Relaxed surfaces of Tb7MnBr12 (R-3)

Miller indices refer to the conventional cell with roughly a = 14.7 Å, c = 10.3 Å. A slab's termination, or an adsorbate's site, needn't be the most stable one. Unless it was free, the lattice is the bulk crystal's, which may come from another functional.

A (11-20) slab (48 Br, 4 Mn and 28 Tb atoms), relaxed in r2SCAN+rVV10:
80
Lattice="10.7525 0 0 1.8983 15.7493 0 0 0 30.6592" pbc="T T F"
Br 7.716 4.632 7.763
Br 3.289 12.507 7.763
Br 10.885 2.156 8.866
Br 6.458 10.03 8.866
Br 6.817 0.894 9.431
Br 2.39 8.768 9.431
Tb 9.886 4.69 9.586
Tb 5.459 12.565 9.586
Br 9.46 7.632 10.02
Br 5.033 15.507 10.02
Tb 6.463 3.77 10.138
Tb 2.036 11.645 10.138
Br 5.448 6.454 10.604
Br 11.774 14.329 10.604
Tb 9.273 1.466 11.107
Br 1.7 5.238 11.057
Tb 4.846 9.341 11.107
Br 8.025 13.113 11.057
Tb 5.382 0.01 11.696
Mn 8.543 3.936 11.744
Tb 0.955 7.884 11.696
Mn 4.116 11.811 11.744
Br 4.615 2.671 12.22
Br 10.94 10.545 12.22
Tb 7.844 6.422 12.267
Tb 3.417 14.297 12.267
Br 0.843 1.392 12.857
Br 7.169 9.267 12.857
Tb 10.677 4.14 13.247
Tb 6.25 12.015 13.247
Br 7.646 0.222 13.343
Br 3.219 8.097 13.343
Tb 7.159 3.123 13.804
Tb 2.732 10.998 13.804
Br 10.237 7.027 13.932
Br 5.81 14.902 13.932
Br 6.186 5.747 14.578
Br 1.759 13.621 14.578
Br 2.345 4.513 14.945
Br 8.671 12.388 14.945
Br 9.356 3.361 15.715
Br 4.929 11.236 15.715
Br 5.515 2.128 16.081
Br 11.841 10.003 16.081
Br 1.465 0.848 16.727
Br 7.79 8.722 16.727
Tb 4.542 4.751 16.855
Tb 10.868 12.626 16.855
Br 4.056 7.652 17.316
Br 10.381 15.527 17.316
Tb 1.024 3.735 17.412
Tb 7.35 11.609 17.412
Br 10.858 6.483 17.802
Br 6.431 14.357 17.802
Tb 3.858 1.452 18.392
Br 7.087 5.204 18.439
Tb 10.183 9.327 18.392
Br 2.66 13.079 18.439
Mn 3.159 3.939 18.915
Mn 9.484 11.813 18.915
Tb 6.319 7.865 18.963
Tb 12.645 15.74 18.963
Br 10.002 2.637 19.602
Tb 2.428 6.408 19.553
Br 5.575 10.511 19.602
Tb 8.754 14.283 19.553
Br 6.253 1.421 20.055
Br 1.826 9.295 20.055
Tb 5.238 4.104 20.521
Tb 11.564 11.979 20.521
Br 2.241 0.243 20.639
Br 8.567 8.117 20.639
Tb 1.815 3.184 21.073
Tb 8.141 11.059 21.073
Br 4.885 6.981 21.228
Br 11.21 14.856 21.228
Br 0.816 5.719 21.793
Br 7.142 13.594 21.793
Br 3.986 3.243 22.896
Br 10.311 11.117 22.896

A (10-10) slab (72 Br, 6 Mn and 42 Tb atoms), relaxed in r2SCAN+rVV10:
120
Lattice="14.5197 0 0 0 20.2011 0 0 0 31.7077" pbc="T T F"
Br 13.422 1.698 7.733
Br 13.422 11.799 7.733
Br 2.881 1.677 8.789
Br 2.881 11.778 8.789
Br 0.551 5.145 9.444
Br 0.551 15.246 9.444
Tb 0.541 0.265 9.538
Tb 0.541 10.365 9.538
Br 12.864 8.336 9.96
Br 12.864 18.437 9.96
Tb 12.938 3.1 10.14
Tb 12.938 13.2 10.14
Br 10.531 1.758 10.707
Br 10.531 11.858 10.707
Br 2.243 8.342 10.981
Br 2.243 18.443 10.981
Tb 2.059 3.125 11.063
Tb 2.059 13.226 11.063
Mn 14.501 1.641 11.721
Tb 14.507 6.823 11.66
Mn 14.501 11.742 11.721
Tb 14.507 16.924 11.66
Br 6.164 8.379 11.95
Br 6.164 18.479 11.95
Tb 12.366 0.207 12.227
Br 12.291 5.159 12.226
Tb 12.366 10.308 12.227
Br 12.291 15.26 12.226
Br 3.974 1.704 12.717
Br 3.974 11.804 12.717
Br 10.149 8.433 12.938
Br 10.149 18.534 12.938
Tb 1.533 0.184 13.206
Br 1.658 5.155 13.214
Tb 1.533 10.284 13.206
Br 1.658 15.255 13.214
Br 7.864 1.793 13.614
Br 7.864 11.893 13.614
Tb 13.96 3.182 13.767
Tb 13.96 13.283 13.767
Tb 7.763 7.041 13.865
Br 13.92 8.33 13.939
Tb 7.763 17.142 13.865
Br 13.92 18.43 13.939
Br 5.633 4.979 14.203
Br 5.633 15.08 14.203
Tb 5.713 9.916 14.261
Tb 5.713 20.016 14.261
Br 11.672 1.625 14.673
Br 11.672 11.725 14.673
Br 3.241 8.496 14.847
Br 3.241 18.597 14.847
Br 9.469 4.991 15.208
Br 9.469 15.091 15.208
Tb 9.384 9.918 15.291
Tb 9.384 20.018 15.291
Br 1.131 1.748 15.642
Br 1.131 11.849 15.642
Tb 7.26 3.367 15.854
Mn 7.26 8.417 15.854
Tb 7.26 13.467 15.854
Mn 7.26 18.518 15.854
Br 13.389 4.986 16.066
Br 13.389 15.086 16.066
Tb 5.136 6.916 16.417
Tb 5.136 17.017 16.417
Br 5.05 1.743 16.499
Br 5.05 11.843 16.499
Br 11.279 8.338 16.861
Br 11.279 18.439 16.861
Br 2.848 5.109 17.035
Br 2.848 15.209 17.035
Tb 8.806 6.918 17.447
Tb 8.806 17.019 17.447
Br 8.887 1.754 17.505
Br 8.887 11.855 17.505
Br 0.599 8.504 17.769
Tb 6.756 9.793 17.842
Br 0.599 18.605 17.769
Tb 6.756 19.894 17.842
Tb 0.56 3.552 17.94
Tb 0.56 13.652 17.94
Br 6.655 4.941 18.094
Br 6.655 15.041 18.094
Br 12.862 1.579 18.494
Tb 12.987 6.55 18.502
Br 12.862 11.68 18.494
Tb 12.987 16.65 18.502
Br 4.371 8.401 18.77
Br 4.371 18.502 18.77
Br 10.545 5.03 18.991
Br 10.545 15.131 18.991
Br 2.229 1.575 19.481
Tb 2.153 6.527 19.481
Br 2.229 11.675 19.481
Tb 2.153 16.627 19.481
Br 8.355 8.456 19.758
Br 8.355 18.556 19.758
Mn 0.019 5.093 19.987
Tb 0.013 10.011 20.047
Mn 0.019 15.193 19.987
Tb 0.013 20.111 20.047
Tb 12.461 3.609 20.644
Tb 12.461 13.709 20.644
Br 12.276 8.492 20.727
Br 12.276 18.593 20.727
Br 3.989 4.976 21.001
Br 3.989 15.076 21.001
Tb 1.581 3.634 21.567
Tb 1.581 13.734 21.567
Br 1.656 8.498 21.748
Br 1.656 18.599 21.748
Tb 13.979 6.469 22.169
Tb 13.979 16.569 22.169
Br 13.969 1.589 22.264
Br 13.969 11.689 22.264
Br 11.639 5.056 22.919
Br 11.639 15.157 22.919
Br 1.097 5.035 23.974
Br 1.097 15.136 23.974

A (3-1-21) slab (72 Br, 6 Mn and 42 Tb atoms, net moment 4 μB), relaxed in r2SCAN+rVV10:
120
Lattice="15.8633 0 0 1.2867 18.0217 0 0 0 31.501" pbc="T T F"
Br 13.474 8.159 7.84
Br 14.333 17.549 7.841
Br 11.246 14.838 8.069
Br 9.857 5.726 8.467
Tb 11.075 8.374 9.273
Br 8.285 9.193 9.336
Tb 11.875 17.295 9.316
Br 14.959 13.599 9.438
Br 14.037 4.532 9.564
Br 11.705 11.126 9.754
Br 10.908 2.177 9.898
Tb 15.152 16.294 10.17
Br 9.196 17.647 10.208
Tb 14.26 7.207 10.38
Tb 8.135 6.743 10.522
Tb 12.27 13.919 10.494
Tb 11.514 4.907 10.797
Br 14.808 1.013 11.111
Br 15.394 9.892 11.129
Mn 12.834 16.473 11.476
Mn 11.982 7.428 11.553
Br 9.713 13.821 11.796
Br 5.824 2.434 12.1
Br 6.317 11.622 12.087
Tb 11.977 0.96 12.227
Tb 12.606 9.957 12.215
Br 8.982 4.785 12.293
Br 3.128 8.967 12.374
Br 3.828 17.895 12.402
Tb 10.333 16.485 12.479
Br 16.61 15.423 12.621
Br 15.941 6.374 12.728
Tb 9.899 7.637 13.023
Br 13.381 12.717 12.958
Br 6.865 7.863 13.097
Br 12.657 3.688 13.199
Tb 15.813 0.032 13.522
Tb 13.701 15.561 13.464
Br 9.476 1.199 13.64
Tb 3.436 2.454 13.6
Tb 16.442 9.022 13.589
Br 10.122 10.433 13.617
Tb 3.981 11.535 13.66
Tb 13.148 6.483 13.773
Br 7.682 16.648 13.818
Br 3.826 5.317 14.049
Br 0.558 2.663 14.333
Br 4.233 14.332 14.29
Tb 7.289 10.587 14.493
Br 1.142 11.635 14.468
Tb 6.698 1.415 14.578
Br 13.276 0.135 14.722
Br 13.924 9.186 14.796
Tb 4.464 8.106 14.903
Tb 5.091 17.117 14.99
Br 11.33 15.633 15.136
Br 10.81 6.594 15.48
Br 7.595 4.112 15.562
Br 8.179 13.215 15.555
Mn 4.288 1.581 15.751
Mn 4.931 10.592 15.751
Br 1.683 7.969 15.946
Br 2.267 17.072 15.939
Br 14.915 14.59 16.021
Br 14.395 5.551 16.365
Tb 4.77 4.066 16.511
Tb 5.398 13.078 16.598
Br 11.801 11.997 16.705
Br 11.162 3.026 16.779
Tb 1.877 1.747 16.923
Br 8.719 9.548 17.033
Tb 2.572 10.596 17.008
Br 8.017 0.499 17.168
Br 5.628 6.851 17.211
Br 6.036 15.867 17.452
Br 2.18 4.535 17.683
Tb 12.577 14.7 17.728
Tb 5.881 9.649 17.841
Tb 5.139 0.707 17.901
Br 14.962 1.963 17.861
Br 15.603 10.75 17.884
Tb 9.283 12.161 17.912
Tb 8.625 3.13 17.979
Tb 12.024 5.622 18.037
Br 13.068 17.495 18.302
Br 2.996 13.321 18.404
Br 12.344 8.466 18.543
Tb 15.826 13.547 18.478
Br 9.784 14.809 18.773
Br 9.115 5.761 18.88
Tb 15.392 4.699 19.022
Br 6.034 3.289 19.099
Br 6.734 12.217 19.127
Br 16.743 16.398 19.208
Tb 12.462 2.202 19.274
Tb 13.119 11.226 19.286
Br 2.751 0.728 19.401
Br 3.545 9.561 19.414
Br 16.012 7.363 19.705
Mn 13.743 13.755 19.948
Mn 12.891 4.71 20.025
Br 9.63 2.148 20.39
Br 10.331 11.291 20.372
Tb 14.211 16.276 20.704
Tb 13.455 7.264 21.007
Tb 1.727 14.441 20.979
Tb 11.465 13.977 21.121
Br 0.665 3.536 21.293
Tb 10.573 4.889 21.331
Br 13.531 0.985 21.603
Br 14.02 10.058 21.747
Br 11.688 16.652 21.937
Br 10.766 7.584 22.063
Tb 13.85 3.889 22.185
Br 1.577 11.991 22.165
Tb 14.65 12.81 22.228
Br 15.868 15.458 23.034
Br 14.479 6.345 23.432
Br 11.392 3.635 23.66
Br 12.251 13.025 23.661

A (02-21) slab (48 Br, 4 Mn and 28 Tb atoms), relaxed in r2SCAN+rVV10:
80
Lattice="10.7525 0 0 -1.8983 21.4211 0 0 0 26.0552" pbc="T T F"
Mn 7.55 12.954 7.322
Br 9.055 9.09 8.065
Br 8.09 19.823 8.069
Br -0.706 15.866 8.554
Br 0.163 5.074 8.66
Br 0.702 12.233 8.988
Tb 5.565 13.903 9.001
Br 1.765 1.587 9.109
Tb 6.629 3.079 9.08
Br 2.249 8.459 9.214
Tb 7 10.731 9.164
Tb 8.049 0.034 9.292
Br 1.243 19.334 9.31
Br 4.237 4.691 9.615
Br 3.222 15.509 9.563
Tb 9.036 13.608 9.812
Tb 10.098 2.781 9.975
Tb -0.003 9.838 10.141
Br 4.432 11.579 10.083
Tb -1.093 20.665 10.233
Br 5.507 0.974 10.401
Br 6.2 8.141 10.409
Br 5.243 18.916 10.469
Tb 1.83 6.037 10.943
Tb 0.858 16.831 10.899
Br 6.926 15.169 11.06
Br 7.903 4.368 11.153
Br 8.581 11.166 11.456
Br 10.026 7.489 11.606
Br 9.063 18.232 11.634
Br 9.445 0.484 11.742
Tb 3.776 9.074 11.737
Tb 2.803 19.825 11.829
Tb 5.325 5.835 12.122
Br -0.125 14.387 12.132
Tb 4.375 16.572 12.082
Br 0.792 3.655 12.299
Br 1.4 10.646 12.488
Br 0.41 21.363 12.606
Mn 3.163 6.947 13.028
Mn 2.214 17.657 13.028
Br 4.017 13.952 13.449
Br 4.925 3.248 13.567
Br 5.534 10.239 13.756
Tb 1 8.059 13.933
Br 4.552 20.927 13.923
Tb 0.052 18.743 13.973
Tb 1.624 15.49 14.226
Tb 2.549 4.82 14.318
Br 7.633 13.41 14.313
Br 7.052 6.405 14.449
Br 6.116 17.083 14.421
Br 8.497 2.728 14.599
Br 9.175 9.526 14.902
Br 8.254 20.146 14.996
Tb 4.495 7.857 15.112
Tb 3.569 18.484 15.157
Br 0.125 5.753 15.646
Br -0.816 16.399 15.586
Br 0.818 12.92 15.654
Tb 5.52 14.65 15.822
Tb 6.328 4.056 15.914
Br 1.894 2.315 15.972
Tb 6.98 11.113 16.081
Tb 8.041 0.286 16.243
Br 2.089 9.203 16.44
Br 1.205 19.806 16.492
Br 3.184 15.981 16.745
Br 4.076 5.434 16.841
Tb 9.029 13.86 16.763
Tb 10.078 3.162 16.891
Br 4.561 12.307 16.947
Tb -0.304 10.815 16.975
Br 5.623 1.661 17.068
Tb -1.138 21.412 17.054
Br 6.163 8.82 17.396
Br 5.133 19.449 17.502
Br 8.023 4.804 17.991
Br 7.09 15.492 17.986
Mn 9.528 0.94 18.733

A (11-20) slab (72 Br, 6 Mn and 42 Tb atoms), relaxed in r2SCAN+rVV10 with the first 48 atoms held:
120
Lattice="10.7525 0 0 1.8983 15.7493 0 0 0 37.9191" pbc="T T F"
Br 6.183 5.751 14.57
Br 1.755 13.625 14.57
Br 2.344 4.515 14.95
Br 8.67 12.39 14.95
Br 9.357 3.36 15.709
Br 4.93 11.234 15.709
Br 5.519 2.124 16.089
Br 11.844 9.999 16.089
Br 1.478 0.85 16.718
Br 7.803 8.725 16.718
Tb 4.545 4.747 16.857
Tb 10.87 12.622 16.857
Br 4.059 7.658 17.302
Br 10.384 15.533 17.302
Tb 1.028 3.732 17.415
Tb 7.353 11.607 17.415
Br 10.857 6.473 17.821
Br 6.43 14.348 17.821
Tb 3.867 1.451 18.402
Br 7.086 5.227 18.376
Tb 10.192 9.326 18.402
Br 2.659 13.101 18.376
Tb 0 0 18.96
Mn 3.163 3.937 18.96
Tb 6.325 7.875 18.96
Mn 9.488 11.812 18.96
Br 9.992 2.648 19.544
Tb 2.458 6.423 19.517
Br 5.565 10.523 19.544
Tb 8.784 14.298 19.517
Br 6.221 1.401 20.099
Br 1.794 9.276 20.099
Tb 5.298 4.143 20.504
Tb 11.623 12.017 20.504
Br 2.267 0.217 20.617
Br 8.592 8.091 20.617
Tb 1.781 3.127 21.062
Tb 8.106 11.002 21.062
Br 4.847 7.024 21.201
Br 11.173 14.899 21.201
Br 0.806 5.751 21.83
Br 7.132 13.625 21.83
Br 7.721 4.515 22.21
Br 3.294 12.39 22.21
Br 3.981 3.36 22.969
Br 10.306 11.234 22.969
Br 10.895 2.124 23.349
Br 6.468 9.999 23.349
Br 7.716 4.632 7.763
Br 3.289 12.507 7.763
Br 10.885 2.156 8.866
Br 6.458 10.03 8.866
Br 6.817 0.894 9.431
Br 2.39 8.768 9.431
Tb 9.886 4.69 9.586
Tb 5.459 12.565 9.586
Br 9.46 7.632 10.02
Br 5.033 15.507 10.02
Tb 6.463 3.77 10.138
Tb 2.036 11.645 10.138
Br 5.448 6.454 10.604
Br 11.774 14.329 10.604
Tb 9.273 1.466 11.107
Br 1.7 5.238 11.057
Tb 4.846 9.341 11.107
Br 8.025 13.113 11.057
Tb 5.382 0.01 11.696
Mn 8.543 3.936 11.744
Tb 0.955 7.884 11.696
Mn 4.116 11.811 11.744
Br 4.615 2.671 12.22
Br 10.94 10.545 12.22
Tb 7.844 6.422 12.267
Tb 3.417 14.297 12.267
Br 0.843 1.392 12.857
Br 7.169 9.267 12.857
Tb 10.677 4.14 13.247
Tb 6.25 12.015 13.247
Br 7.646 0.222 13.343
Br 3.219 8.097 13.343
Tb 7.159 3.123 13.804
Tb 2.732 10.998 13.804
Br 10.237 7.027 13.932
Br 5.81 14.902 13.932
Br 6.841 0.848 23.987
Br 2.414 8.722 23.987
Tb 9.919 4.751 24.115
Tb 5.492 12.626 24.115
Br 9.432 7.652 24.576
Br 5.005 15.527 24.576
Tb 6.401 3.735 24.672
Tb 1.974 11.609 24.672
Br 5.482 6.483 25.062
Br 11.808 14.357 25.062
Tb 9.234 1.452 25.652
Br 1.711 5.204 25.699
Tb 4.807 9.327 25.652
Br 8.036 13.079 25.699
Mn 8.535 3.939 26.175
Tb 11.695 7.865 26.223
Mn 4.108 11.813 26.175
Tb 7.268 15.74 26.223
Tb 7.805 6.408 26.812
Tb 3.377 14.283 26.812
Br 4.626 2.637 26.862
Br 10.951 10.511 26.862
Br 0.877 1.421 27.315
Br 7.202 9.295 27.315
Tb 10.615 4.104 27.781
Tb 6.187 11.979 27.781
Br 7.618 0.243 27.899
Br 3.191 8.117 27.899
Tb 7.192 3.184 28.333
Tb 2.765 11.059 28.333
Br 10.261 6.981 28.488
Br 5.834 14.856 28.488
Br 6.193 5.719 29.053
Br 1.765 13.594 29.053
Br 9.362 3.243 30.156
Br 4.935 11.117 30.156

A (11-20) slab (24 Br, 2 Mn and 14 Tb atoms), relaxed in RPBE:
40
Lattice="11.3815 0 0 1.7955 16.6219 0 0 0 23.4666" pbc="T T F"
Br 8.112 4.861 7.796
Br 3.318 13.172 7.796
Br 11.294 2.379 8.796
Br 6.501 10.691 8.796
Br 7.186 0.997 9.502
Br 2.393 9.308 9.502
Tb 10.275 4.924 9.673
Tb 5.482 13.235 9.673
Br 9.97 7.97 10.102
Br 5.177 16.281 10.102
Tb 6.93 4.007 10.246
Tb 2.137 12.318 10.246
Br 5.83 6.741 10.673
Br 12.418 15.052 10.673
Tb 9.768 1.622 11.088
Br 1.552 5.576 11.136
Tb 4.975 9.933 11.088
Br 8.141 13.887 11.136
Tb 5.691 0 11.733
Mn 8.985 4.155 11.733
Tb 0.898 8.311 11.733
Mn 4.192 12.466 11.733
Br 5.036 2.735 12.33
Br 11.625 11.046 12.331
Tb 8.202 6.689 12.379
Tb 3.409 14.999 12.379
Br 0.758 1.57 12.794
Br 7.347 9.881 12.793
Tb 11.04 4.304 13.22
Tb 6.247 12.615 13.22
Br 8 0.341 13.365
Br 3.207 8.652 13.364
Tb 7.695 3.387 13.794
Tb 2.902 11.698 13.794
Br 10.784 7.314 13.965
Br 5.991 15.625 13.965
Br 6.676 5.932 14.671
Br 1.883 14.242 14.671
Br 9.858 3.45 15.67
Br 5.066 11.761 15.67

A (11-20) slab with N added as an adsorbate (24 Br, 2 Mn, 1 N and 14 Tb atoms, net moment 1 μB), relaxed in RPBE with the first 26 atoms held:
41
Lattice="11.3815 0 0 1.7955 16.6219 0 0 0 23.4666" pbc="T T F"
Br 8.112 4.861 6.546
Br 3.318 13.172 6.546
Br 11.294 2.379 7.546
Br 6.501 10.691 7.546
Br 7.186 0.997 8.252
Br 2.393 9.308 8.252
Tb 10.275 4.924 8.423
Tb 5.482 13.235 8.423
Br 9.97 7.97 8.852
Br 5.177 16.281 8.852
Tb 6.93 4.007 8.996
Tb 2.137 12.318 8.996
Br 5.83 6.741 9.423
Br 12.418 15.052 9.423
Tb 9.768 1.622 9.838
Tb 4.975 9.933 9.838
Br 1.552 5.576 9.886
Br 8.141 13.887 9.886
Tb 5.691 0 10.483
Mn 8.985 4.155 10.483
Tb 0.898 8.311 10.483
Mn 4.192 12.466 10.483
Br 5.036 2.735 11.08
Tb 8.202 6.689 11.129
Br 11.625 11.046 11.081
Tb 3.409 14.999 11.129
Br 0.862 1.501 11.47
Br 7.363 9.835 11.55
N 9.389 5.079 11.984
Br 3.29 8.67 12.046
Tb 6.249 12.605 11.96
Br 8.002 0.341 12.123
Tb 11.273 4.147 12.29
Tb 2.9 11.684 12.532
Tb 7.768 3.402 12.581
Br 6.004 15.612 12.714
Br 11.099 7.574 12.864
Br 6.388 5.818 13.277
Br 1.891 14.234 13.423
Br 5.065 11.755 14.41
Br 9.972 2.889 14.481

A (11-20) slab with CO added as an adsorbate (48 Br, 1 C, 4 Mn, 1 O and 28 Tb atoms), relaxed in r2SCAN+rVV10 with the first 66 atoms held:
82
Lattice="10.7525 0 0 1.8983 15.7493 0 0 0 30.6592" pbc="T T F"
Br 7.716 4.632 6.513
Br 3.289 12.507 6.513
Br 10.885 2.156 7.616
Br 6.458 10.03 7.616
Br 6.817 0.894 8.181
Br 2.39 8.768 8.181
Tb 9.886 4.69 8.336
Tb 5.459 12.565 8.336
Br 9.46 7.632 8.77
Br 5.033 15.507 8.77
Tb 6.463 3.77 8.888
Tb 2.036 11.645 8.888
Br 5.448 6.454 9.354
Br 11.774 14.329 9.354
Br 1.7 5.238 9.807
Br 8.025 13.113 9.807
Tb 9.273 1.466 9.857
Tb 4.846 9.341 9.857
Tb 5.382 0.01 10.446
Tb 0.955 7.884 10.446
Mn 8.543 3.936 10.494
Mn 4.116 11.811 10.494
Br 4.615 2.671 10.97
Tb 7.844 6.422 11.017
Br 10.94 10.545 10.97
Tb 3.417 14.297 11.017
Br 0.843 1.392 11.607
Br 7.169 9.267 11.607
Tb 10.677 4.14 11.997
Tb 6.25 12.015 11.997
Br 7.646 0.222 12.093
Br 3.219 8.097 12.093
Tb 7.159 3.123 12.554
Tb 2.732 10.998 12.554
Br 10.237 7.027 12.682
Br 5.81 14.902 12.682
Br 6.186 5.747 13.328
Br 1.759 13.621 13.328
Br 2.345 4.513 13.695
Br 8.671 12.388 13.695
Br 9.356 3.361 14.465
Br 4.929 11.236 14.465
Br 5.515 2.128 14.831
Br 11.841 10.003 14.831
Br 1.465 0.848 15.477
Br 7.79 8.722 15.477
Tb 4.542 4.751 15.605
Tb 10.868 12.626 15.605
Br 4.056 7.652 16.066
Br 10.381 15.527 16.066
Tb 1.024 3.735 16.162
Tb 7.35 11.609 16.162
Br 10.858 6.483 16.552
Br 6.431 14.357 16.552
Tb 3.858 1.452 17.142
Tb 10.183 9.327 17.142
Br 7.087 5.204 17.189
Br 2.66 13.079 17.189
Mn 3.159 3.939 17.665
Tb 6.319 7.865 17.713
Mn 9.484 11.813 17.665
Tb 12.645 15.74 17.713
Tb 2.428 6.408 18.303
Tb 8.754 14.283 18.303
Br 10.002 2.637 18.352
Br 5.575 10.511 18.352
Br 6.251 1.421 18.805
Br 1.83 9.299 18.792
Tb 5.238 4.104 19.271
Tb 11.575 11.982 19.268
Br 2.241 0.243 19.387
Br 8.59 8.097 19.357
Tb 1.816 3.185 19.824
Tb 8.138 11.041 19.851
Br 4.889 6.984 19.981
Br 11.21 14.854 19.975
Br 0.817 5.721 20.542
Br 7.147 13.622 20.531
Br 3.985 3.244 21.647
Br 10.358 11.122 21.647
C 6.685 10.154 21.804
O 6.096 9.769 22.688
